Relaxed structures: Nb3Bi on amorphous ZrO2

The learned potential PET-MAD made the oxide and the electrode by melting and quenching. DFT then relaxed the atoms toward forces of 0.1 eV/Å.

A periodic stack of oxide and electrode (Bi14Nb40O84Zr42), relaxed in r2SCAN:
180
Lattice="10.5 0 0 0 10.5 0 0 0 27.1303" pbc="T T T"
Zr 6.611 8.157 0.19
Zr 4.005 10.185 0.438
Zr 7.889 1.55 0.472
Zr 3.619 3.078 0.648
O 0.163 4.97 0.77
O 7.118 10.159 0.932
O 7.272 3.534 1.062
O 1.751 2.342 1.247
O 5.88 6.367 1.224
Zr 9.734 6.583 1.177
O 9.645 2.45 1.385
O 4.893 8.663 1.444
O 2.16 9.981 1.358
O 2.447 7.232 1.706
O 4.576 1.285 1.781
O 8.053 7.945 1.842
O 10.24 10.348 1.95
O 4.019 4.514 2.023
Zr 4.224 6.895 2.392
Zr 8.343 9.736 2.589
O 7.692 1.378 2.683
O 8.663 5.489 2.739
Zr 0.71 1.645 2.768
Zr 1.595 8.671 2.895
Zr 8.138 3.466 2.959
O 10.44 7.48 2.971
Zr 5.635 0.98 3.579
O 3.465 8.396 3.743
O 10.005 2.944 3.83
O 5.962 3.066 3.844
O 6.61 9.71 3.777
O 2.421 2.612 3.896
O 1.248 0.015 4.037
Zr 3.958 4.11 4.002
O 2.545 5.582 4.169
O 5.12 5.893 4.275
Zr 8.979 6.759 4.277
O 9.104 9.208 4.559
O 4.047 0.491 4.819
O 8.025 4.152 4.937
O 7.425 7.344 5.422
O 1.32 8.215 5.376
O 6.716 1.106 5.528
O 10.191 5.747 5.459
Zr 3.433 9.062 5.641
Zr 2.642 1.817 5.731
O 4.279 3.119 5.83
Zr 10.054 3.531 5.788
Zr 1.764 6.056 5.841
Zr 7.303 9.586 5.758
O 0.475 1.63 5.9
Zr 0.268 10.045 5.878
Zr 6.599 3.123 6.021
Zr 5.589 6.612 6.102
O 5.377 8.776 6.094
O 1.499 4.068 6.314
O 3.537 6.983 6.435
O 2.267 10.411 6.618
O 8.948 10.134 6.924
O 8.54 2.836 6.964
O 6.139 4.917 7.133
Bi 6.662 7.993 8.713
Bi 5.831 1.367 8.808
Nb 8.375 10.401 8.936
Nb 8.502 2.758 8.978
Bi 9.653 5.534 9.136
Bi 0.854 1.329 9.171
Nb 6.754 4.927 9.3
Bi 0.484 8.712 9.284
Bi 2.62 5.29 10.191
Nb 3.609 2.362 10.379
Nb 8.637 7.695 10.802
Nb 0.11 3.351 10.988
Nb 6.63 9.757 11.141
Nb 7.367 2.188 11.299
Nb 5.835 7.069 11.306
Bi 3.636 9.242 11.395
Nb 9.422 0.182 11.641
Nb 5.155 4.34 11.666
Nb 8.139 5.026 11.901
Nb 1.546 0.874 12.17
Nb 0.76 8.618 12.22
Nb 0.148 5.932 12.331
Nb 2.256 3.509 12.496
Nb 4.502 1.387 12.671
Nb 3.065 6.559 12.996
Nb 7.411 0.599 13.536
Nb 9.769 2.796 13.461
Nb 8.348 8.123 13.455
Nb 6.714 3.344 13.838
Nb 5.447 8.765 13.84
Nb 6.055 5.998 13.857
Nb 2.717 9.516 14.264
Nb 4.002 3.966 14.39
Nb 10.164 10.462 14.616
Nb 1.299 4.729 14.715
Nb 0.651 7.612 14.794
Nb 2.042 1.701 14.863
Nb 9.02 5.37 14.88
Nb 5.151 1.357 15.304
Nb 3.715 6.751 15.614
Nb 8.153 2.431 15.81
Nb 7.35 9.881 15.9
Nb 6.798 7.247 16.088
Nb 4.502 9.46 16.342
Nb 5.872 4.438 16.391
Nb 0.146 3.007 16.533
Nb 9.349 7.986 16.525
Bi 1.636 9.7 16.996
Bi 3.195 3.232 17.156
Bi 1.098 6.039 17.364
Bi 9.398 0.49 17.727
Bi 8.392 5.049 17.76
Bi 6.164 1.501 17.965
Bi 4.788 6.787 18.241
O 0.708 3.303 20.17
O 2.133 6.191 20.284
O 3.615 9.247 20.649
O 5.101 3.501 20.67
O 8.235 2.003 20.777
O 9.578 6.284 20.779
O 7.522 8.524 20.856
Zr 0.613 5.111 21.016
O 9.942 10.458 21.142
Zr 10.156 2.104 21.345
Zr 3.321 7.367 21.292
Zr 7.73 10.39 21.269
O 5.915 0.731 21.406
O 2.993 1.832 21.694
Zr 6.744 3.221 21.655
Zr 4.051 0.147 21.955
Zr 3.618 3.712 22.038
Zr 8.21 6.98 22.001
O 4.428 5.91 22.137
O 7.23 5.102 22.248
O 9.768 3.829 22.314
O 1.796 8.007 22.548
O 1.883 4.822 22.633
Zr 0.38 9.639 22.737
O 9.501 8.231 23.004
O 5.297 3.618 23.195
O 10.332 1.262 23.295
O 6.605 7.557 23.329
O 4.364 8.771 23.255
O 7.708 10.29 23.315
O 2.267 10.318 23.39
O 7.599 2.439 23.545
Zr 5.659 5.902 23.87
O 4.811 0.786 23.954
O 8.886 6.106 23.996
Zr 8.833 4.111 24.143
O 3.068 3.138 24.155
Zr 6.11 9.351 24.317
Zr 2.702 8.213 24.449
O 3.627 6.372 24.596
Zr 8.877 0.862 24.723
Zr 2.022 5.033 24.722
Zr 2.628 1.275 24.757
O 10.415 9.622 24.827
Zr 5.664 2.48 24.894
O 1.11 6.961 24.939
O 6.903 4.462 24.978
O 0.187 4.298 25.051
Zr 9.499 7.66 25.122
O 7.754 8.743 25.558
O 6.913 1.176 25.773
O 8.989 2.726 25.848
O 5.89 6.703 25.812
O 1.063 1.419 25.97
O 2.528 9.626 25.979
O 5.209 9.315 26.111
O 3.945 1.457 26.348
O 5.105 3.716 26.501
O 2.34 4.041 26.528
O 9.265 0.368 26.687
O 8.346 6.356 26.806
Zr 0.331 3.263 26.923
Zr 6.615 5.099 26.96
Zr 0.599 10.039 26.967
O 10.389 8.14 27.083

A periodic stack of oxide and electrode (Bi14Nb40O84Zr42), relaxed in r2SCAN:
180
Lattice="10.5 0 0 0 10.5 0 0 0 27.1851" pbc="T T T"
Zr 8.121 9.184 0.138
O 4.62 10.039 0.076
O 8.93 4.074 0.193
Zr 6.474 6.078 0.212
O 3.863 3.01 0.288
Zr 1.551 5.398 0.338
Zr 3.654 8.315 0.311
Zr 7.77 2.317 0.38
O 0.455 0.831 0.606
Zr 1.977 2.176 0.916
O 4.705 6.55 0.893
O 8.369 0.505 1.025
O 5.897 1.535 0.955
O 6.603 4.145 1.229
O 2.278 7.045 1.42
O 6.574 8.838 1.413
O 8.002 6.48 1.52
O 0.025 5.934 1.698
O 1.754 3.992 1.8
O 9.34 8.878 1.911
O 3.403 1.061 2.028
Zr 4.954 3.293 2.017
Zr 8.917 4.73 2.283
Zr 5.336 10.459 2.289
Zr 9.896 0.5 2.411
O 8.723 2.536 2.439
O 4.037 8.806 2.377
Zr 0.548 7.675 2.675
O 1.024 1.805 2.951
Zr 7.586 7.98 3.041
O 1.014 9.683 2.975
O 3.839 4.68 3.058
Zr 4.001 6.769 3.079
O 6.065 6.615 3.242
O 5.496 2.009 3.413
O 6.904 9.968 3.558
Zr 2.435 0.455 3.788
O 10.201 4.111 3.87
Zr 1.767 3.833 3.957
O 7.62 4.493 4
O 2.036 7.172 4.003
O 9.476 7.239 3.964
O 9.34 0.644 4.425
O 2.986 2.339 4.557
Zr 8.654 2.745 4.633
O 4.265 10.395 4.604
O 4.383 6.697 5.104
O 7.268 7.964 5.086
Zr 6.342 5.765 5.192
Zr 4.93 2.329 5.459
O 7.035 1.665 5.582
O 2.153 4.773 5.603
Zr 7.202 10.084 5.576
O 1.693 0.069 5.74
O 5.404 4.167 5.862
Zr 2.4 6.724 5.971
Zr 9.117 7.341 6.038
O 9.937 2.421 6.151
Zr 10.371 0.53 6.299
O 0.475 6.987 6.424
O 7.901 5.881 6.482
O 8.994 9.48 6.462
Zr 3.918 9.947 6.597
O 5.843 9.597 6.855
O 4.177 1.379 7.016
O 3.031 8.249 7.132
Bi 0.233 8.42 9.266
Bi 9.994 1.093 9.562
Bi 7.29 7.066 9.891
Bi 9.504 4.686 10.091
Bi 2.243 4.535 10.306
Bi 6.395 1.97 10.442
Bi 4.389 9.585 10.434
Nb 8.097 9.7 10.887
Nb 1.478 9.992 11.363
Nb 0.912 2.382 11.74
Nb 2.585 7.226 11.768
Nb 9.616 7.572 11.802
Nb 3.663 1.621 11.929
Bi 4.758 5.311 12.214
Nb 8.533 2.72 12.343
Nb 5.96 7.918 12.465
Nb 7.711 5.446 12.558
Nb 0.491 5.351 12.699
Nb 6.347 0.153 12.784
Nb 9.617 0.163 12.878
Nb 3.654 9.48 13.295
Nb 6.075 3.089 13.366
Nb 2.788 3.492 13.665
Nb 1.696 0.667 13.921
Nb 0.891 8.28 13.894
Nb 8.078 8.617 14.126
Nb 3.383 6.924 14.387
Nb 10.271 2.73 14.569
Nb 9.511 6.053 14.675
Nb 4.448 1.252 14.942
Nb 6.244 6.202 14.905
Nb 7.743 0.993 14.969
Nb 7.689 3.842 15.429
Nb 1.589 5.014 15.431
Nb 5.656 9.032 15.382
Nb 10.216 10.113 15.729
Nb 4.286 3.996 16.018
Nb 2.818 9.589 16.175
Nb 1.745 2.083 16.319
Nb 8.44 7.132 16.611
Nb 1.039 7.334 16.677
Nb 3.854 6.701 16.865
Nb 9.995 4.328 17.11
Nb 9.152 1.677 17.316
Bi 6.194 1.945 17.286
Nb 8.193 9.788 17.726
Nb 3.471 1.316 17.901
Bi 6.43 5.289 17.86
Nb 2.226 4.802 18.234
Bi 4.984 9.072 18.369
Bi 0.786 9.701 18.519
Bi 10.118 6.528 19.032
Bi 0.818 2.364 19.119
Nb 2.896 6.985 19.638
O 7.911 10.381 20.059
Zr 6.296 1.159 20.182
O 7.575 2.643 20.4
O 2.75 4.905 20.477
O 4.737 6.579 20.59
O 4.789 2.566 21.044
Zr 4.72 4.591 21.245
O 1.558 7.199 21.253
O 7.434 8.007 21.305
Zr 5.371 8.314 21.535
O 0.181 10.058 21.521
O 5.344 10.384 21.525
Zr 0.898 5.109 21.586
O 0.088 3.194 21.668
O 9.29 5.293 21.769
Zr 8.705 9.7 21.835
Zr 8.508 3.315 21.979
O 2.626 0.143 22.185
O 6.72 4.763 22.27
Zr 1.64 8.892 22.483
Zr 0.82 1.408 22.602
O 9.041 1.268 22.662
Zr 7.951 6.543 22.688
O 3.667 8.157 22.701
Zr 4.259 1.286 22.824
O 2.56 2.513 22.867
O 9.545 7.994 22.962
O 6.355 2.03 23.091
O 4.319 4.962 23.194
O 1.678 5.139 23.386
O 6.082 7.445 23.383
O 7.465 9.831 23.492
O 0.8 10.365 24.029
O 8.2 3.449 24.058
Zr 6.017 3.883 24.233
Zr 3.393 6.634 24.184
O 1.583 7.666 24.181
O 0.467 2.783 24.268
Zr 7.745 1.217 24.414
O 4.807 0.134 24.498
O 8.811 5.942 24.451
O 4.271 2.738 24.638
Zr 2.344 3.566 24.709
Zr 10.18 7.387 24.879
Zr 6.002 8.925 24.865
Zr 9.699 3.944 25.483
O 4.332 7.823 25.536
O 6.182 5.172 25.649
O 6.498 2.41 25.784
O 2.873 5.406 25.754
O 9.051 1.897 25.929
O 7.11 10.362 25.947
O 9.764 8.97 26.044
Zr 0.957 10.418 26.034
O 2.53 1.256 26.139
O 0.169 5.852 26.1
O 7.101 7.741 26.191
Zr 4.694 1.368 26.337
O 1.171 3.531 26.536
O 1.925 8.909 26.712

A periodic stack of oxide and electrode (Bi14Nb40O84Zr42), relaxed in r2SCAN:
180
Lattice="10.5 0 0 0 10.5 0 0 0 26.9125" pbc="T T T"
O 4.511 2.211 0.088
Zr 8.937 8.695 0.321
Zr 6.998 5.397 0.388
O 4.89 8.681 0.412
O 2.582 0.108 0.511
Zr 3.588 7.091 0.497
Zr 9.886 3.711 0.715
O 8.47 1.987 0.752
O 1.127 2.356 0.959
Zr 6.41 1.984 1.11
O 7.424 7.403 1.095
O 1.928 7.995 1.078
O 10.46 10.129 1.128
O 0.825 4.937 1.161
O 5.204 6.046 1.258
O 9.889 7.495 1.649
O 5.346 0.38 1.675
O 6.289 3.92 1.789
O 7.917 9.803 1.801
O 8.498 4.979 1.913
O 3.265 3.596 2.036
Zr 6.01 8.985 2.2
Zr 2.022 9.712 2.354
Zr 1.042 6.464 2.479
Zr 9.244 0.785 2.574
O 3.163 6.47 2.652
O 9.818 2.861 2.788
Zr 4.549 4.883 2.863
Zr 8.395 6.92 3.032
O 7.339 1.714 3.096
Zr 1.581 2.638 3.113
O 3.911 9.08 3.137
O 0.721 0.54 3.339
O 3.103 1.2 3.318
Zr 7.764 3.709 3.47
O 6.405 7.528 3.553
O 1.449 8.245 3.682
O 1.672 4.539 3.845
O 10.158 6.251 3.933
O 5.664 3.684 4.101
O 6.234 10.068 4.159
O 7.741 5.45 4.489
O 8.707 8.306 4.464
Zr 4.188 0.165 4.643
O 9.138 0.574 4.628
Zr 3.269 7.453 4.685
O 4.234 5.614 4.834
O 1.025 2.44 5.226
Zr 7.242 1.054 5.276
Zr 0.615 0.365 5.481
O 7.981 3.049 5.481
Zr 6.81 8.389 5.547
O 2.481 10.115 5.457
O 5.191 1.652 5.724
Zr 10.137 7.381 5.731
O 4.726 8.46 5.671
Zr 1.368 4.492 5.826
O 1.724 6.63 5.787
Zr 4.853 3.807 5.976
O 0.041 9.178 6.383
Zr 8.04 4.96 6.465
O 7.277 10.033 6.525
O 10.076 5.225 6.551
O 8.112 7.015 6.573
O 3.027 3.895 6.694
O 6.181 4.63 7.118
Bi 2.156 0.736 8.787
Bi 9.469 0.488 8.962
Bi 1.006 3.927 9.515
Bi 6.956 7.577 9.54
Bi 6.144 0.263 9.604
Bi 8.145 4.03 10.221
Bi 4.95 3.777 10.649
Bi 0.299 7.125 10.788
Nb 8.802 9.357 11.273
Nb 0.958 9.958 11.251
Nb 3.513 10.088 11.253
Nb 10.368 1.975 11.412
Nb 2.549 2.209 11.382
Nb 7.769 1.45 11.946
Nb 6.07 8.823 12.037
Nb 2.066 5.125 12.114
Nb 7.808 6.699 12.159
Nb 5.179 1.088 12.423
Nb 2.42 8.102 13.061
Nb 6.817 3.99 13.223
Bi 4.844 6.365 13.271
Nb 3.976 3.521 13.514
Bi 9.652 4.941 13.698
Nb 10.136 7.712 13.664
Nb 10.341 10.469 13.757
Nb 1.212 2.869 13.859
Nb 2.859 0.609 13.973
Nb 7.664 9.618 14.01
Nb 8.866 2.249 14.271
Nb 4.761 9.274 14.464
Nb 2.077 5.524 14.794
Nb 5.952 1.701 14.876
Nb 7.348 6.822 15.06
Nb 1.718 8.738 15.615
Nb 5.318 4.669 15.831
Nb 3.222 2.81 15.997
Nb 0.882 1.04 16.072
Nb 3.932 7.225 16.167
Nb 9.411 8.98 16.224
Nb 7.806 4.221 16.275
Nb 10.27 6.402 16.289
Nb 0.107 3.62 16.375
Nb 8.447 1.023 16.532
Nb 6.476 9.473 16.727
Nb 3.719 10.447 16.89
Bi 5.764 2.074 17.832
Bi 2.36 5.071 17.784
Bi 8.023 7.062 18.076
Nb 0.782 9.844 18.308
Nb 2.389 1.886 18.356
Nb 5.27 7.884 18.516
Nb 2.624 8.102 18.496
Bi 10.015 2.084 18.797
Nb 8.257 9.95 18.855
O 4.092 8.811 20.095
O 10.227 9.407 20.177
O 7.65 4.911 20.264
O 1.872 7.253 20.33
O 2.889 2.097 20.415
Zr 3.276 0.119 20.69
O 3.77 5.176 20.724
O 5.666 7.033 20.664
O 0.351 4.517 20.801
Zr 2.22 3.917 20.934
O 7.677 10.412 20.935
Zr 5.954 5.042 21.248
Zr 6.12 9.001 21.281
Zr 3.615 7.087 21.418
O 8.498 2.447 21.473
O 5.533 3.115 21.529
O 5.141 0.316 21.564
Zr 9.68 0.585 21.569
Zr 9.036 4.499 21.614
Zr 0.431 7.915 21.589
O 2.157 9.62 21.998
Zr 6.716 1.66 22.057
O 0.563 1.73 22.474
O 9.737 6.521 22.503
O 4.558 8.418 22.729
O 10.092 9.362 22.733
O 2.259 4.064 22.931
O 7.202 5.014 22.859
O 2.069 7.183 23.008
O 7.101 8.407 23.03
O 4.673 5.806 23.131
O 8.303 0.643 23.467
O 9.538 4.001 23.605
O 6.603 2.394 23.937
Zr 2.768 9.035 23.92
Zr 0.806 3.003 23.97
Zr 8.663 9.211 24.167
Zr 5.954 4.286 24.386
Zr 2.99 5.544 24.408
Zr 9.771 5.835 24.606
Zr 5.692 7.956 24.574
O 4.473 9.816 24.816
O 4.087 3.917 24.939
O 1.02 5.049 24.942
O 1.441 9.955 24.989
O 3.582 7.44 25.193
O 9.656 7.767 25.33
Zr 8.016 1.73 25.359
O 2.034 2.164 25.406
O 6.204 6.111 25.467
O 7.212 8.723 25.597
O 10.03 2.445 25.693
O 9.238 10.416 25.81
O 6.907 3.576 26.146
O 6.528 0.81 26.277
O 8.951 5.157 26.3
Zr 0.744 0.696 26.4
O 3.003 5.364 26.563
Zr 4.467 0.155 26.669
Zr 2.906 3.344 26.9
